Relaxed structures from a DFT study of EtOH adsorbed on bare monoclinic ZrO2(-111)

They can include metastable forms and reference structures, such as a clean host or a free molecule. Learned potentials proposed many of the starting structures, and made any amorphous part.

A slab (C2H6O73Zr36), relaxed in r2SCAN+rVV10 with the first 36 atoms held:
117
Lattice="11.9703 0 0 -4.9808 11.1149 0 0 0 30" pbc="T T F"
O 8.003 3.232 5
O 2.352 6.937 5
O -3.298 10.642 5
O 10.682 0.442 5.446
O 5.032 4.147 5.446
O -0.619 7.852 5.446
O 4.436 0.532 5.537
O -1.214 4.237 5.537
O 5.106 7.942 5.537
O 8.232 0.659 5.926
Zr 9.528 2.347 5.899
O 2.582 4.364 5.926
Zr 3.877 6.052 5.899
O -3.069 8.069 5.926
Zr -1.773 9.757 5.899
O 1.8 2.027 6.142
O 8.12 5.732 6.142
O 2.47 9.437 6.142
Zr 3.832 2.599 6.155
Zr -1.819 6.304 6.155
Zr 4.501 10.009 6.155
Zr 6.307 0.128 6.431
Zr 0.589 0.353 6.428
Zr 0.657 3.833 6.431
Zr 6.909 4.058 6.428
Zr 6.976 7.538 6.431
Zr 1.258 7.763 6.428
O 5.876 2.143 6.948
O 0.226 5.848 6.948
O 6.546 9.553 6.948
O -0.562 2.257 7.149
O 5.758 5.962 7.149
O 0.108 9.667 7.149
O 8.593 3.098 7.498
O 2.943 6.803 7.498
O -2.708 10.508 7.498
O 3.769 2.949 8.14
O -1.883 6.643 8.135
O 4.439 10.347 8.143
O 6.692 0.206 8.514
O 1.039 3.908 8.513
O 7.356 7.627 8.508
O 0.246 0.301 8.734
O 6.562 4.004 8.735
O 0.913 7.713 8.732
Zr 5.537 2.068 9.047
Zr -0.098 5.772 9.058
Zr 6.205 9.472 9.052
O 4.258 0.471 9.23
O 4.92 7.88 9.239
Zr -0.281 2.279 9.291
O -1.386 4.173 9.266
Zr 6.048 5.993 9.285
Zr 0.392 9.693 9.291
Zr 8.615 3.599 9.512
Zr 2.957 7.292 9.534
Zr -2.684 11.015 9.509
O 9.721 1.712 9.562
O 4.098 5.423 9.597
O -1.575 9.147 9.573
Zr 8.447 0.116 9.763
Zr 2.794 3.846 9.768
Zr -2.853 7.542 9.75
O 1.782 1.893 10.089
O 8.108 5.591 10.066
O 2.447 9.285 10.089
O 7.293 1.97 10.3
O 1.656 5.681 10.292
O -4.006 9.391 10.302
O -1.076 6.731 10.626
O 4.569 2.954 10.662
O 5.253 10.38 10.676
O -0.312 2.612 11.337
O 6.086 6.494 11.304
O 0.39 10.131 11.333
O 8.898 3.624 11.652
O 3.212 7.32 11.698
O -2.418 11.059 11.658
O 8.105 0.028 11.864
O 2.455 3.739 11.867
O -3.178 7.452 11.859
Zr 1.447 1.807 12.358
Zr 7.676 2.042 12.38
Zr 7.749 5.539 12.384
Zr 2.092 9.212 12.396
Zr -3.615 9.473 12.387
O 0 5.17 12.533
Zr 2.028 5.733 12.484
Zr 4.522 3.29 12.639
Zr -1.143 6.965 12.617
O 6.56 3.851 12.685
Zr 5.181 10.698 12.661
O 0.242 0.166 12.792
O 0.882 7.52 12.794
O 6.424 8.939 12.847
O 5.753 1.511 12.867
Zr -1.232 3.541 12.856
Zr 5.136 7.24 12.888
Zr -0.524 10.932 12.924
O 4.032 5.337 13.189
O 9.541 1.647 13.288
O -1.76 9.087 13.282
O 3.301 1.741 13.376
O -2.344 5.439 13.381
O 3.982 9.151 13.364
O 0.384 2.795 13.828
O 6.674 6.382 13.807
O 1.009 10.07 13.821
H 1.09 4.03 14.334
O 1.648 4.88 14.538
H 3.09 3.67 15.406
C 2.519 4.578 15.641
H 3.223 5.405 15.73
H 1.008 3.555 16.78
C 1.71 4.381 16.902
H 1.149 5.285 17.143
H 2.371 4.149 17.739

A slab (C2H6O73Zr36), relaxed in r2SCAN+rVV10 with the first 36 atoms held:
117
Lattice="11.9703 0 0 -4.9808 11.1149 0 0 0 30" pbc="T T F"
O 8.003 3.232 5
O 2.352 6.937 5
O -3.298 10.642 5
O 10.682 0.442 5.446
O 5.032 4.147 5.446
O -0.619 7.852 5.446
O 4.436 0.532 5.537
O -1.214 4.237 5.537
O 5.106 7.942 5.537
O 8.232 0.659 5.926
Zr 9.528 2.347 5.899
O 2.582 4.364 5.926
Zr 3.877 6.052 5.899
O -3.069 8.069 5.926
Zr -1.773 9.757 5.899
O 1.8 2.027 6.142
O 8.12 5.732 6.142
O 2.47 9.437 6.142
Zr 3.832 2.599 6.155
Zr -1.819 6.304 6.155
Zr 4.501 10.009 6.155
Zr 6.307 0.128 6.431
Zr 0.589 0.353 6.428
Zr 0.657 3.833 6.431
Zr 6.909 4.058 6.428
Zr 6.976 7.538 6.431
Zr 1.258 7.763 6.428
O 5.876 2.143 6.948
O 0.226 5.848 6.948
O 6.546 9.553 6.948
O -0.562 2.257 7.149
O 5.758 5.962 7.149
O 0.108 9.667 7.149
O 8.593 3.098 7.498
O 2.943 6.803 7.498
O -2.708 10.508 7.498
O 3.769 2.948 8.141
O -1.884 6.641 8.134
O 4.439 10.346 8.143
O 6.691 0.207 8.514
O 1.039 3.907 8.513
O 7.355 7.626 8.507
O 0.246 0.301 8.735
O 6.562 4.003 8.736
O 0.913 7.713 8.73
Zr 5.537 2.068 9.049
Zr -0.098 5.771 9.057
Zr 6.205 9.471 9.052
O 4.258 0.472 9.232
O 4.921 7.88 9.241
Zr -0.28 2.279 9.292
O -1.385 4.173 9.271
Zr 6.049 5.992 9.285
Zr 0.391 9.692 9.29
Zr 8.615 3.598 9.513
Zr 2.957 7.293 9.531
Zr -2.685 11.014 9.509
O 9.72 1.712 9.56
O 4.099 5.423 9.597
O -1.576 9.147 9.568
Zr -2.854 7.542 9.749
Zr 8.446 0.116 9.764
Zr 2.796 3.845 9.769
O 1.782 1.894 10.09
O 8.109 5.59 10.067
O 2.447 9.286 10.087
O 7.293 1.97 10.303
O 1.658 5.681 10.29
O -4.008 9.387 10.301
O -1.074 6.739 10.621
O 4.571 2.954 10.666
O 5.253 10.381 10.676
O -0.317 2.599 11.34
O 6.088 6.491 11.305
O 0.388 10.124 11.332
O 8.897 3.624 11.656
O 3.206 7.323 11.696
O -2.422 11.052 11.653
O 8.103 0.026 11.865
O 2.455 3.738 11.871
O -3.177 7.449 11.859
Zr 1.445 1.802 12.357
Zr 7.676 2.041 12.383
Zr 7.749 5.537 12.386
Zr 2.091 9.212 12.397
Zr -3.617 9.47 12.387
O -0.005 5.165 12.501
Zr 2.027 5.734 12.478
Zr 4.518 3.286 12.645
Zr -1.143 6.962 12.614
O 6.557 3.85 12.693
Zr 5.181 10.697 12.662
O 0.243 0.163 12.799
O 0.882 7.514 12.806
O 6.423 8.938 12.845
O 5.752 1.51 12.869
Zr -1.226 3.541 12.858
Zr 5.135 7.238 12.886
Zr -0.527 10.928 12.921
O 4.035 5.346 13.181
O 9.541 1.644 13.29
O -1.761 9.086 13.282
O 3.299 1.725 13.364
O -2.339 5.438 13.385
O 3.981 9.149 13.365
O 0.395 2.801 13.832
O 6.674 6.382 13.808
O 1.008 10.068 13.821
H 1.132 4.012 14.387
O 1.643 4.901 14.533
H 4.201 4.007 15.372
H 2.883 2.869 15.771
C 2.312 4.954 15.8
H 2.793 5.933 15.855
C 3.32 3.843 15.998
H 1.544 4.916 16.579
H 3.659 3.836 17.036

A slab (C2H6O73Zr36), relaxed in r2SCAN+rVV10 with the first 36 atoms held:
117
Lattice="11.9703 0 0 -4.9808 11.1149 0 0 0 30" pbc="T T F"
O 8.003 3.232 5
O 2.352 6.937 5
O -3.298 10.642 5
O 10.682 0.442 5.446
O 5.032 4.147 5.446
O -0.619 7.852 5.446
O 4.436 0.532 5.537
O -1.214 4.237 5.537
O 5.106 7.942 5.537
O 8.232 0.659 5.926
Zr 9.528 2.347 5.899
O 2.582 4.364 5.926
Zr 3.877 6.052 5.899
O -3.069 8.069 5.926
Zr -1.773 9.757 5.899
O 1.8 2.027 6.142
O 8.12 5.732 6.142
O 2.47 9.437 6.142
Zr 3.832 2.599 6.155
Zr -1.819 6.304 6.155
Zr 4.501 10.009 6.155
Zr 6.307 0.128 6.431
Zr 0.589 0.353 6.428
Zr 0.657 3.833 6.431
Zr 6.909 4.058 6.428
Zr 6.976 7.538 6.431
Zr 1.258 7.763 6.428
O 5.876 2.143 6.948
O 0.226 5.848 6.948
O 6.546 9.553 6.948
O -0.562 2.257 7.149
O 5.758 5.962 7.149
O 0.108 9.667 7.149
O 8.593 3.098 7.498
O 2.943 6.803 7.498
O -2.708 10.508 7.498
O 3.769 2.948 8.14
O -1.884 6.642 8.134
O 4.439 10.345 8.144
O 6.692 0.205 8.514
O 1.039 3.907 8.512
O 7.355 7.626 8.507
O 0.245 0.301 8.734
O 6.562 4.003 8.736
O 0.913 7.713 8.731
Zr 5.538 2.067 9.047
Zr -0.098 5.771 9.058
Zr 6.205 9.471 9.052
O 4.258 0.471 9.231
O 4.92 7.88 9.242
Zr -0.281 2.278 9.291
O -1.385 4.173 9.269
Zr 6.048 5.992 9.286
Zr 0.392 9.692 9.291
Zr 8.615 3.598 9.512
Zr 2.957 7.29 9.533
Zr -2.684 11.015 9.509
O 9.72 1.711 9.56
O 4.098 5.423 9.596
O -1.576 9.147 9.571
Zr -2.853 7.542 9.749
Zr 8.447 0.116 9.764
Zr 2.793 3.845 9.768
O 1.782 1.893 10.088
O 8.108 5.59 10.067
O 2.447 9.283 10.091
O 7.294 1.97 10.301
O 1.656 5.681 10.29
O -4.006 9.39 10.302
O -1.076 6.736 10.623
O 4.569 2.954 10.661
O 5.254 10.381 10.676
O -0.315 2.602 11.338
O 6.085 6.489 11.306
O 0.389 10.127 11.333
O 8.898 3.623 11.653
O 3.21 7.315 11.701
O -2.419 11.058 11.658
O 8.104 0.026 11.864
O 2.454 3.738 11.867
O -3.178 7.45 11.859
Zr 1.444 1.807 12.359
Zr 7.677 2.041 12.381
Zr 7.749 5.537 12.385
Zr 2.092 9.21 12.397
Zr -3.615 9.473 12.387
O -0.003 5.167 12.511
Zr 2.025 5.731 12.485
Zr 4.522 3.286 12.638
Zr -1.143 6.963 12.615
O 6.559 3.849 12.687
Zr 5.181 10.697 12.661
O 0.243 0.163 12.798
O 0.881 7.517 12.798
O 6.423 8.936 12.845
O 5.753 1.508 12.864
Zr -1.228 3.541 12.856
Zr 5.137 7.238 12.889
Zr -0.525 10.93 12.923
O 4.03 5.331 13.194
O 9.541 1.644 13.289
O -1.76 9.086 13.281
O 3.302 1.738 13.377
O -2.341 5.438 13.383
O 3.981 9.149 13.364
O 0.389 2.799 13.826
O 6.673 6.38 13.808
O 1.009 10.068 13.821
H 1.115 4.036 14.386
O 1.631 4.912 14.55
H 3.428 5.141 15.513
H 2.759 2.726 15.7
C 2.404 4.855 15.766
C 2.358 3.477 16.384
H 1.993 5.604 16.448
H 1.335 3.191 16.634
H 2.951 3.469 17.3
